Relaxed structures from a DFT study of these cases:
- a C dangling bond (backed by three Si, a C adatom over a second-layer C) near the interface of SiO2 on the polar faces of 4H-SiC
- a C dangling bond (backed by three Si, a C adatom over a second-layer C) with N in place of the C near the interface of SiO2 on the polar faces of 4H-SiC

They can include metastable forms and reference structures, such as a clean host or a free molecule. Learned potentials proposed many of the starting structures, and made any amorphous part.

A periodic cell (C90H7NO63Si120), relaxed in HSE06:
281
Lattice="11.0972 0 0 -0.4268 11.089 0 -0.8096 0.6209 25.9901" pbc="T T T"
C 4.056 4.636 0.512
C 3.165 7.625 0.639
C 7.962 1.048 0.746
C 4.936 1.634 0.658
C 0.967 5.301 0.736
C 6.152 6.864 0.714
C 8.271 9.033 0.714
C 10.849 0.115 0.781
C 1.885 2.382 0.773
C 10.012 3.052 0.806
C 7.03 3.892 0.792
C 9.182 6.069 0.817
C 0.18 8.291 0.818
C 5.305 9.818 0.792
C 2.317 10.562 0.772
Si 3.627 2.899 1.241
Si 2.749 5.852 1.182
Si 5.733 5.13 1.302
Si 4.873 8.087 1.342
Si 7.033 10.328 1.284
Si 1.458 0.663 1.393
Si 6.596 2.177 1.364
Si 0.605 3.58 1.399
Si 8.735 4.321 1.403
Si -0.228 6.585 1.448
Si 7.851 7.322 1.358
Si 1.893 8.82 1.354
Si 9.979 9.501 1.389
Si 4.034 11.044 1.371
Si 9.632 1.366 1.512
C 2.747 5.843 3.135
C 6.592 2.152 3.248
C 3.618 2.899 3.17
C 5.725 5.112 3.203
C 7.873 7.319 3.241
C 4.875 8.073 3.226
C 1.903 8.805 3.24
C 7.032 10.314 3.203
C 4.034 11.037 3.248
C 1.466 0.669 3.27
C 9.6 1.389 3.346
C 0.616 3.609 3.275
C 8.733 4.357 3.276
C -0.225 6.571 3.3
C 9.996 9.522 3.269
Si 5.307 3.388 3.848
Si 2.337 4.125 3.83
Si 4.446 6.34 3.829
Si 6.59 8.571 3.841
Si 6.168 0.431 3.869
Si 3.183 1.179 3.859
Si 0.208 1.896 3.931
Si 8.296 2.634 3.901
Si 10.442 4.843 3.903
Si 7.434 5.595 3.862
Si 1.493 7.072 3.858
Si 9.578 7.804 3.894
Si 3.603 9.308 3.87
Si 0.616 10.026 3.884
Si 8.724 10.752 3.909
C 5.31 3.381 5.747
C 2.337 4.123 5.742
C 4.451 6.341 5.733
C 6.589 8.564 5.74
C 6.166 0.42 5.76
C 3.182 1.172 5.758
C 0.198 1.897 5.803
C 8.294 2.633 5.782
C 10.439 4.848 5.781
C 7.439 5.595 5.755
C 1.488 7.073 5.753
C 9.581 7.806 5.774
C 3.603 9.305 5.762
C 0.619 10.028 5.774
C 8.723 10.758 5.789
Si 1.481 0.666 6.401
Si 9.579 1.4 6.4
Si 6.582 2.142 6.385
Si 3.61 2.89 6.385
Si 0.633 3.625 6.395
Si 8.725 4.361 6.383
Si 5.727 5.108 6.366
Si 2.757 5.844 6.38
Si -0.223 6.578 6.378
Si 7.865 7.326 6.367
Si 4.88 8.068 6.366
Si 1.903 8.799 6.392
Si 10.01 9.531 6.398
Si 7.011 10.279 6.394
Si 4.032 11.028 6.393
C 7.864 7.33 8.249
C 1.48 0.667 8.281
C 9.578 1.4 8.276
C 6.58 2.135 8.269
C 3.612 2.881 8.278
C 0.634 3.624 8.279
C 8.726 4.36 8.263
C 5.725 5.107 8.255
C 2.752 5.844 8.272
C -0.223 6.579 8.255
C 4.879 8.068 8.257
C 1.9 8.799 8.282
C 10.013 9.534 8.277
C 7.009 10.283 8.279
C 4.029 11.025 8.289
Si 7.87 0.919 8.913
Si 4.883 1.654 8.946
Si 1.911 2.389 8.92
Si 10.022 3.12 8.89
Si 7.003 3.859 8.859
Si 4.017 4.604 8.9
Si 1.048 5.349 8.911
Si 9.159 6.101 8.85
Si 6.154 6.838 8.871
Si 3.181 7.569 8.91
Si 0.194 8.295 8.908
Si 8.297 9.058 8.885
Si 5.302 9.788 8.914
Si 2.325 10.526 8.925
Si -0.655 11.263 8.903
C 6.993 3.855 10.73
C 9.151 6.107 10.719
C 7.875 0.923 10.808
C 1.919 2.39 10.808
C 10.022 3.117 10.779
C 4.006 4.603 10.799
C 1.047 5.343 10.806
C 6.152 6.841 10.763
C 3.184 7.571 10.81
C 0.188 8.278 10.8
C 8.296 9.07 10.774
C 5.3 9.788 10.812
C 2.317 10.529 10.812
C -0.653 11.261 10.778
C 4.889 1.654 10.876
Si 8.712 4.37 11.247
Si 5.719 5.097 11.315
Si 7.873 7.345 11.318
Si 9.599 1.384 11.433
Si 0.641 3.606 11.434
Si 2.747 5.853 11.443
Si -0.253 6.542 11.43
Si 4.882 8.074 11.45
Si 1.89 8.804 11.425
Si 10.023 9.539 11.392
Si 7.006 10.291 11.424
Si 1.46 0.683 11.461
Si 6.619 2.153 11.472
Si 3.599 2.891 11.503
Si 4.012 10.999 11.485
C 8.645 4.421 13.072
C 5.717 5.107 13.203
C 7.865 7.355 13.231
C 1.43 0.716 13.31
C 9.587 1.342 13.31
C 0.668 3.62 13.293
C 2.767 5.876 13.343
C -0.294 6.477 13.35
C 1.863 8.799 13.291
C 10.019 9.518 13.256
C 6.998 10.289 13.305
C 6.666 2.176 13.415
Si 7.422 5.629 13.429
C 4.894 8.072 13.386
C 4.011 10.986 13.397
C 3.614 2.921 13.467
Si 9.602 7.788 13.843
Si 8.504 2.742 13.901
Si 10.318 4.631 13.88
Si 4.495 6.335 13.904
Si 1.408 7.079 13.905
Si 6.614 8.579 13.942
Si 0.613 10.077 13.888
Si 8.729 10.734 13.88
Si 6.157 0.434 13.966
Si 3.125 1.143 13.963
Si 5.381 3.407 13.952
Si 2.272 4.193 14.001
Si 3.532 9.231 14.032
Si 0.04 2.045 14.182
N 9.795 3.327 14.966
H 1.274 7.157 15.353
O 4.796 6.171 15.515
O 9.477 7.899 15.465
O 0.692 10.167 15.539
O 8.729 10.494 15.516
O 6.063 0.421 15.58
O 3.001 0.978 15.596
O 5.641 3.696 15.554
O 1.974 4.482 15.613
O 6.962 8.569 15.562
O 3.331 8.925 15.648
O 0.49 1.606 15.746
Si 8.46 9.001 16.105
Si 1.579 0.491 16.231
Si 5.199 4.936 16.497
Si 6.233 0.741 17.14
H 10.457 1.819 17.11
Si 2.403 5.105 17.054
O 2.477 6.719 17.064
Si 3.086 8.223 17.108
O 7.468 1.758 17.3
O 3.883 4.516 17.324
O 6.25 5.325 17.648
O 4.905 1.465 17.734
O 8.731 8.951 17.669
O 4.545 8.18 17.787
O 1.294 11.442 17.832
O 10.043 1.563 17.949
O 6.073 10.399 17.86
O 2.089 9.037 18.088
O 1.528 4.577 18.304
Si 8.626 2.17 18.351
O 8.695 3.792 18.473
Si 5.583 9.064 18.637
O 8.958 6.488 18.684
Si 8.392 7.988 18.919
O 6.783 8.063 19.038
Si 1.504 10.277 18.952
Si 4.566 2.218 19.131
Si 5.881 5.047 19.243
O 3.009 2.612 19.274
O 5.495 3.49 19.389
Si 8.7 5.075 19.449
Si 1.897 3.712 19.637
H 4.819 5.924 19.727
O 0.087 10 19.663
O 8.181 1.482 19.758
O 4.882 9.552 19.991
O 7.23 5.244 20.112
O 0.546 3.008 20.178
O 9.052 8.597 20.244
O 2.528 10.624 20.178
O 4.964 1.159 20.274
O 9.793 4.848 20.611
Si 4.076 10.76 20.67
Si 10.092 9.689 20.809
O 2.437 4.671 20.859
Si 8.681 1.175 21.254
Si -0.506 3.601 21.269
O 9.247 10.981 21.29
O 9.555 2.462 21.724
O 1.058 6.707 21.763
O -0.256 9.013 22.078
O 7.362 0.949 22.194
Si 1.658 5.252 22.163
O 4.54 10.685 22.22
O 0.415 4.225 22.469
Si 0.193 7.636 22.765
Si 5.641 11.541 23.059
O 9.976 6.786 23.224
O 2.537 5.495 23.502
O 5.232 1.577 23.836
O 8.83 4.463 24.132
O 1.143 7.922 24.051
O 4.122 3.703 24.245
O 9.752 2.033 24.34
O 5.074 5.998 24.327
O 3.93 8.187 24.289
O 6.67 8.256 24.306
O 6.18 10.668 24.297
O 2.635 1.583 24.384
O 2.378 10.118 24.353
O 8.718 10.374 24.363
O 0.001 11.259 24.354
Si 9.592 5.877 24.493
Si 3.677 5.177 24.611
Si 4.088 2.205 24.76
Si 5.314 7.519 24.837
Si 2.435 8.564 24.779
Si 7.315 9.681 24.849
Si 1.501 11.327 24.92
Si 9.632 11.632 24.907
Si 8.795 3.123 25.072
O -0.099 5.668 25.316
O 7.444 2.147 25.363
O 8.554 6.765 25.375
H 0.992 3.012 25.67
H 6.252 4.499 25.688
H -0.651 8.866 25.714
H 4.468 10.449 25.69

A periodic cell (C90H7NO63Si120, charge -1, net moment 1 μB), relaxed in HSE06:
281
Lattice="11.0972 0 0 -0.4268 11.089 0 -0.8096 0.6209 25.9901" pbc="T T T"
C 4.053 4.638 0.512
C 3.161 7.627 0.639
C 7.959 1.052 0.746
C 4.933 1.637 0.657
C 0.963 5.303 0.736
C 6.149 6.867 0.714
C 8.267 9.036 0.714
C 10.846 0.117 0.78
C 1.881 2.385 0.773
C 10.009 3.055 0.805
C 7.027 3.894 0.791
C 9.178 6.072 0.815
C 0.176 8.293 0.818
C 5.301 9.82 0.791
C 2.313 10.565 0.773
Si 3.623 2.901 1.244
Si 2.745 5.854 1.186
Si 5.729 5.133 1.305
Si 4.869 8.089 1.345
Si 7.029 10.331 1.287
Si 1.454 0.666 1.395
Si 6.593 2.18 1.367
Si 0.601 3.582 1.402
Si 8.732 4.324 1.406
Si 7.847 7.325 1.36
Si 1.889 8.822 1.357
Si 9.975 9.504 1.391
Si 4.031 11.047 1.373
Si 9.628 1.369 1.515
Si -0.232 6.588 1.45
C 2.744 5.845 3.134
C 6.589 2.155 3.248
C 3.615 2.902 3.169
C 5.721 5.115 3.202
C 7.869 7.321 3.24
C 4.871 8.075 3.225
C 1.899 8.808 3.239
C 7.028 10.317 3.202
C 4.03 11.039 3.248
C 1.462 0.671 3.269
C 9.596 1.392 3.345
C 0.612 3.612 3.275
C 8.729 4.36 3.274
C -0.229 6.574 3.299
C 9.992 9.524 3.268
Si 2.334 4.127 3.834
Si 4.442 6.343 3.833
Si 6.586 8.574 3.845
Si 6.164 0.433 3.873
Si 3.18 1.181 3.864
Si 0.204 1.899 3.934
Si 8.292 2.637 3.905
Si 5.303 3.391 3.853
Si 10.438 4.846 3.907
Si 7.431 5.597 3.866
Si 1.489 7.075 3.862
Si 9.574 7.806 3.898
Si 3.6 9.311 3.874
Si 0.612 10.028 3.888
Si 8.72 10.755 3.913
C 5.306 3.384 5.746
C 2.333 4.126 5.74
C 4.447 6.344 5.732
C 6.585 8.567 5.739
C 6.162 0.423 5.76
C 3.178 1.175 5.757
C 0.194 1.899 5.802
C 8.291 2.636 5.78
C 10.435 4.85 5.78
C 7.435 5.597 5.752
C 1.483 7.076 5.752
C 9.577 7.809 5.773
C 3.599 9.308 5.762
C 0.615 10.031 5.773
C 8.719 10.76 5.788
Si 1.477 0.669 6.406
Si 9.574 1.403 6.405
Si 6.578 2.145 6.391
Si 3.607 2.893 6.391
Si 0.629 3.628 6.401
Si 8.72 4.364 6.39
Si 5.724 5.111 6.373
Si 2.754 5.846 6.387
Si -0.228 6.58 6.385
Si 7.86 7.328 6.375
Si 4.877 8.07 6.374
Si 1.899 8.801 6.398
Si 10.006 9.533 6.404
Si 7.007 10.282 6.4
Si 4.029 11.031 6.399
C 7.859 7.333 8.247
C 1.476 0.669 8.28
C 9.574 1.402 8.274
C 6.576 2.138 8.268
C 3.608 2.884 8.278
C 0.63 3.627 8.276
C 8.721 4.363 8.261
C 5.721 5.11 8.252
C 2.749 5.846 8.272
C -0.228 6.581 8.255
C 4.876 8.069 8.257
C 1.896 8.801 8.282
C 10.009 9.536 8.276
C 7.005 10.285 8.278
C 4.026 11.027 8.288
Si 7.865 0.922 8.919
Si 1.907 2.393 8.925
Si 10.017 3.124 8.897
Si 6.998 3.864 8.87
Si 4.017 4.608 8.911
Si 1.043 5.351 8.917
Si 9.152 6.105 8.861
Si 6.152 6.839 8.886
Si 3.178 7.57 8.916
Si 0.189 8.296 8.914
Si 8.292 9.057 8.896
Si 5.299 9.789 8.921
Si 2.321 10.528 8.93
Si -0.66 11.266 8.908
Si 4.88 1.657 8.952
C 6.987 3.859 10.729
C 9.145 6.112 10.717
C 7.871 0.925 10.807
C 1.914 2.392 10.807
C 10.017 3.122 10.773
C 4.011 4.607 10.797
C 1.042 5.345 10.806
C 6.148 6.842 10.767
C 3.181 7.573 10.811
C 0.184 8.279 10.8
C 8.291 9.065 10.771
C 5.297 9.789 10.813
C 2.314 10.531 10.812
C -0.657 11.263 10.777
C 4.886 1.655 10.875
Si 8.699 4.381 11.268
Si 9.597 1.393 11.435
Si 0.631 3.608 11.438
Si 5.731 5.104 11.36
Si 2.747 5.85 11.443
Si -0.265 6.542 11.436
Si 7.863 7.332 11.362
Si 1.886 8.804 11.427
Si 10.012 9.54 11.394
Si 7.007 10.29 11.425
Si 1.455 0.685 11.466
Si 6.617 2.163 11.478
Si 3.596 2.898 11.501
Si 4.884 8.07 11.456
Si 4.011 11.001 11.486
C 8.643 4.421 13.053
C 5.723 5.106 13.205
C 7.863 7.354 13.221
C 1.428 0.714 13.312
C 9.582 1.348 13.307
C 0.662 3.625 13.296
C 2.761 5.877 13.339
C 1.861 8.799 13.292
C 10.017 9.524 13.255
C 6.996 10.292 13.304
C 6.657 2.18 13.416
C -0.302 6.482 13.351
C 4.895 8.069 13.389
C 4.009 10.986 13.396
C 3.605 2.918 13.455
Si 7.443 5.612 13.763
Si 9.578 7.79 13.837
Si 8.506 2.767 13.89
Si 5.37 3.423 13.942
Si 10.291 4.625 13.874
Si 4.503 6.318 13.896
Si 1.4 7.076 13.899
Si 6.631 8.567 13.934
Si 0.609 10.077 13.884
Si 8.726 10.742 13.875
Si 6.158 0.439 13.959
Si 3.122 1.145 13.954
Si 2.27 4.192 13.994
Si 3.535 9.226 14.026
Si 0.015 2.067 14.202
N 9.806 3.312 14.981
H 1.277 7.154 15.349
O 4.757 6.171 15.522
O 9.489 7.92 15.465
O 0.696 10.164 15.539
O 8.728 10.508 15.515
O 6.06 0.418 15.578
O 3.004 0.98 15.592
O 5.575 3.662 15.564
O 2.003 4.473 15.617
O 6.959 8.586 15.565
O 3.33 8.931 15.65
O 0.491 1.604 15.758
Si 8.461 9.01 16.094
Si 1.584 0.49 16.222
Si 5.206 4.938 16.483
Si 6.229 0.745 17.131
H 10.461 1.8 17.106
Si 2.418 5.109 17.052
O 2.463 6.724 17.075
Si 3.085 8.222 17.1
O 7.463 1.761 17.303
O 3.9 4.546 17.36
O 6.263 5.314 17.639
O 4.903 1.468 17.737
O 8.73 8.965 17.665
O 4.542 8.18 17.79
O 1.302 11.444 17.828
O 6.066 10.408 17.867
O 10.044 1.56 17.951
O 2.094 9.037 18.093
Si 8.628 2.173 18.341
O 1.533 4.575 18.3
O 8.705 3.793 18.471
Si 5.582 9.065 18.63
O 8.964 6.496 18.684
Si 8.393 7.997 18.905
Si 1.51 10.281 18.944
O 6.784 8.068 19.036
Si 4.571 2.221 19.13
Si 5.882 5.047 19.226
O 3.013 2.611 19.288
O 5.499 3.49 19.402
Si 8.699 5.081 19.439
Si 1.9 3.716 19.631
H 4.827 5.928 19.718
O 0.094 10.007 19.666
O 8.183 1.491 19.756
O 4.885 9.548 19.993
O 7.23 5.247 20.103
O 0.548 3.013 20.178
O 9.052 8.603 20.237
O 2.531 10.627 20.178
O 4.97 1.16 20.275
O 9.79 4.854 20.608
Si 4.08 10.76 20.663
Si 10.091 9.694 20.8
O 2.435 4.676 20.86
Si 8.682 1.181 21.247
Si -0.508 3.607 21.261
O 9.247 10.985 21.288
O 9.558 2.466 21.724
O 1.056 6.712 21.764
O -0.262 9.017 22.077
O 7.364 0.955 22.194
Si 1.655 5.255 22.159
O 4.542 10.687 22.217
O 0.41 4.232 22.467
Si 0.189 7.641 22.762
Si 5.641 11.546 23.053
O 9.972 6.789 23.224
O 2.532 5.496 23.502
O 5.23 1.58 23.834
O 8.827 4.465 24.132
O 1.138 7.927 24.05
O 4.118 3.706 24.244
O 9.75 2.036 24.341
O 5.069 6.002 24.326
O 3.925 8.189 24.289
O 6.664 8.261 24.306
O 6.179 10.674 24.294
O 2.634 1.585 24.383
O 2.374 10.121 24.354
O 8.716 10.377 24.364
O -0.002 11.264 24.355
Si 9.589 5.88 24.494
Si 3.672 5.18 24.613
Si 4.087 2.207 24.76
Si 5.308 7.523 24.839
Si 2.429 8.567 24.781
Si 7.311 9.685 24.85
Si 1.498 11.33 24.923
Si 9.629 11.635 24.909
Si 8.792 3.126 25.073
O -0.102 5.672 25.315
O 7.441 2.152 25.362
O 8.55 6.767 25.373
H 0.988 3.015 25.669
H 6.248 4.501 25.688
H -0.654 8.869 25.714
H 4.465 10.452 25.689

A periodic cell (C90H7NO63Si120, charge -2), relaxed in HSE06:
281
Lattice="11.0972 0 0 -0.4268 11.089 0 -0.8096 0.6209 25.9901" pbc="T T T"
C 4.054 4.635 0.509
C 3.161 7.624 0.636
C 7.96 1.049 0.743
C 4.935 1.633 0.653
C 0.964 5.299 0.733
C 6.149 6.863 0.71
C 8.268 9.033 0.71
C 10.847 0.114 0.776
C 1.883 2.381 0.769
C 10.011 3.052 0.801
C 7.028 3.891 0.787
C 9.179 6.068 0.81
C 0.177 8.29 0.813
C 5.302 9.816 0.786
C 2.315 10.562 0.769
Si 3.625 2.897 1.243
Si 2.746 5.851 1.185
Si 5.73 5.129 1.305
Si 4.87 8.086 1.344
Si 7.03 10.328 1.286
Si 1.455 0.662 1.394
Si 6.594 2.176 1.366
Si 0.603 3.579 1.401
Si 8.733 4.32 1.404
Si -0.232 6.584 1.448
Si 7.849 7.322 1.359
Si 1.89 8.819 1.356
Si 9.976 9.501 1.39
Si 4.033 11.043 1.372
Si 9.629 1.366 1.513
C 2.744 5.841 3.13
C 6.589 2.152 3.244
C 3.616 2.898 3.164
C 5.721 5.111 3.198
C 7.87 7.318 3.235
C 4.871 8.072 3.22
C 1.899 8.804 3.235
C 7.029 10.313 3.198
C 4.031 11.035 3.243
C 1.463 0.668 3.265
C 9.597 1.388 3.34
C 0.613 3.608 3.27
C 8.73 4.357 3.269
C -0.229 6.57 3.294
C 9.992 9.521 3.264
Si 2.334 4.123 3.834
Si 4.442 6.34 3.834
Si 6.586 8.57 3.846
Si 6.165 0.43 3.874
Si 3.18 1.177 3.864
Si 0.204 1.895 3.934
Si 8.293 2.633 3.905
Si 5.304 3.387 3.853
Si 10.438 4.843 3.907
Si 7.431 5.594 3.866
Si 1.489 7.071 3.862
Si 9.574 7.803 3.898
Si 3.6 9.307 3.875
Si 0.613 10.024 3.889
Si 8.721 10.751 3.913
C 5.306 3.38 5.742
C 2.333 4.122 5.736
C 7.435 5.594 5.747
C 4.447 6.34 5.727
C 1.483 7.072 5.748
C 6.584 8.563 5.735
C 6.162 0.419 5.755
C 3.178 1.171 5.753
C 0.194 1.896 5.797
C 8.29 2.632 5.776
C 10.434 4.847 5.775
C 9.576 7.805 5.769
C 3.599 9.303 5.758
C 0.615 10.027 5.769
C 8.719 10.756 5.783
Si 1.477 0.665 6.408
Si 9.574 1.399 6.407
Si 6.578 2.141 6.393
Si 3.606 2.889 6.393
Si 0.628 3.625 6.402
Si 8.719 4.361 6.393
Si 5.724 5.107 6.375
Si 2.753 5.842 6.389
Si -0.229 6.576 6.387
Si 7.859 7.323 6.378
Si 4.877 8.065 6.377
Si 1.898 8.797 6.4
Si 10.005 9.529 6.407
Si 7.007 10.277 6.403
Si 4.029 11.026 6.401
C 5.721 5.107 8.247
C 7.857 7.328 8.242
C 1.475 0.665 8.276
C 9.573 1.398 8.269
C 6.575 2.134 8.263
C 3.607 2.88 8.273
C 0.629 3.623 8.27
C 8.72 4.359 8.256
C 2.747 5.842 8.267
C -0.23 6.577 8.251
C 4.876 8.064 8.254
C 1.895 8.796 8.278
C 10.008 9.531 8.273
C 7.004 10.28 8.274
C 4.025 11.023 8.284
Si 7.864 0.918 8.922
Si 1.904 2.39 8.928
Si 10.015 3.121 8.902
Si 6.996 3.862 8.875
Si 4.017 4.604 8.915
Si 1.041 5.347 8.921
Si 9.149 6.101 8.867
Si 6.153 6.832 8.895
Si 3.178 7.566 8.919
Si 0.187 8.292 8.917
Si 8.29 9.05 8.903
Si 5.299 9.784 8.923
Si 2.32 10.524 8.931
Si -0.662 11.261 8.911
Si 4.88 1.653 8.953
C 6.983 3.855 10.723
C 9.142 6.109 10.714
C 7.869 0.921 10.804
C 1.909 2.388 10.803
C 10.016 3.119 10.767
C 4.012 4.604 10.789
C 1.039 5.341 10.803
C 6.146 6.836 10.766
C 3.18 7.569 10.807
C 0.182 8.275 10.797
C 8.288 9.055 10.769
C 5.297 9.785 10.809
C 2.313 10.526 10.807
C -0.66 11.258 10.774
C 4.885 1.651 10.868
Si 8.69 4.383 11.285
Si 9.595 1.394 11.437
Si 0.625 3.605 11.446
Si 5.739 5.101 11.39
Si 2.747 5.842 11.441
Si -0.273 6.536 11.441
Si 7.858 7.314 11.397
Si 1.884 8.798 11.428
Si 10.006 9.534 11.396
Si 7.01 10.282 11.427
Si 1.451 0.681 11.467
Si 6.617 2.163 11.48
Si 3.593 2.896 11.496
Si 4.888 8.062 11.458
Si 4.011 10.997 11.484
C 8.635 4.421 13.046
C 5.726 5.098 13.207
C 7.859 7.335 13.231
C 1.429 0.705 13.307
C 9.577 1.35 13.303
C 0.657 3.628 13.303
C 2.757 5.872 13.329
C -0.308 6.483 13.349
C 1.861 8.792 13.29
C 10.015 9.521 13.253
C 6.995 10.288 13.301
C 6.65 2.177 13.411
C 3.598 2.908 13.435
C 4.896 8.064 13.384
C 4.01 10.981 13.39
Si 9.557 7.781 13.836
Si 3.12 1.142 13.941
Si 8.5 2.785 13.885
Si 5.36 3.428 13.93
Si 10.264 4.624 13.874
Si 4.512 6.302 13.881
Si 1.396 7.066 13.893
Si 6.645 8.548 13.93
Si 0.606 10.071 13.878
Si 8.726 10.745 13.868
Si 6.16 0.437 13.95
Si 2.276 4.187 13.987
Si 7.454 5.581 14.042
Si 3.54 9.219 14.016
Si -0.008 2.083 14.213
N 9.811 3.295 14.989
H 1.284 7.142 15.343
O 4.714 6.178 15.517
O 9.509 7.944 15.466
O 0.701 10.16 15.536
O 8.73 10.521 15.512
O 6.061 0.411 15.573
O 3.009 0.979 15.583
O 5.486 3.611 15.565
O 2.058 4.459 15.621
O 6.959 8.608 15.569
O 3.335 8.941 15.646
O 0.492 1.599 15.76
Si 8.465 9.019 16.084
Si 1.59 0.487 16.208
Si 5.274 4.956 16.438
Si 2.482 5.115 17.043
Si 6.233 0.746 17.12
H 10.468 1.781 17.094
O 2.463 6.733 17.078
Si 3.097 8.222 17.088
O 7.461 1.768 17.302
O 3.97 4.6 17.381
O 6.315 5.308 17.628
O 4.906 1.457 17.738
O 8.734 8.977 17.66
O 4.554 8.183 17.782
O 1.309 11.445 17.821
O 10.048 1.55 17.943
O 6.077 10.415 17.87
O 2.115 9.04 18.094
Si 8.637 2.172 18.327
O 1.582 4.577 18.288
O 8.728 3.788 18.478
Si 5.594 9.067 18.619
O 8.98 6.503 18.685
Si 8.402 8.001 18.891
Si 1.525 10.286 18.933
O 6.795 8.072 19.038
Si 4.59 2.223 19.125
Si 5.893 5.045 19.196
O 3.033 2.608 19.3
O 5.522 3.486 19.403
Si 8.703 5.086 19.428
Si 1.924 3.722 19.618
O 8.194 1.488 19.747
H 4.843 5.927 19.7
O 0.112 10.01 19.668
O 4.895 9.546 19.988
O 7.235 5.247 20.093
O 0.563 3.029 20.163
O 9.062 8.608 20.228
O 2.543 10.637 20.173
O 4.991 1.163 20.276
O 9.793 4.862 20.607
Si 4.094 10.763 20.651
Si -0.995 9.695 20.79
O 2.45 4.677 20.861
Si 8.694 1.183 21.236
Si -0.499 3.614 21.243
O 9.26 10.987 21.287
O 9.574 2.467 21.712
O 1.063 6.712 21.762
O -0.259 9.015 22.073
O 7.378 0.958 22.192
Si 1.662 5.253 22.153
O 4.553 10.686 22.21
O 0.416 4.232 22.458
Si 0.191 7.64 22.756
Si 5.651 11.548 23.043
O 9.976 6.787 23.22
O 2.533 5.495 23.503
O 5.236 1.58 23.828
O 1.137 7.925 24.048
O 8.83 4.462 24.129
O 4.119 3.703 24.242
O 9.75 2.033 24.337
O 5.07 5.999 24.323
O 3.924 8.185 24.286
O 6.663 8.26 24.303
O 6.185 10.675 24.287
O 2.64 1.579 24.379
O 2.375 10.117 24.351
O 8.72 10.372 24.362
O 0.001 11.264 24.351
Si 9.592 5.877 24.489
Si 3.673 5.177 24.611
Si 4.093 2.203 24.756
Si 5.309 7.52 24.837
Si 2.429 8.563 24.779
Si 7.312 9.684 24.847
Si 1.501 11.327 24.92
Si 9.631 11.632 24.907
Si 8.794 3.123 25.07
O -0.101 5.669 25.311
O 7.442 2.15 25.357
O 8.55 6.763 25.367
H 0.989 3.012 25.665
H 6.249 4.498 25.684
H -0.653 8.865 25.71
H 4.467 10.449 25.684
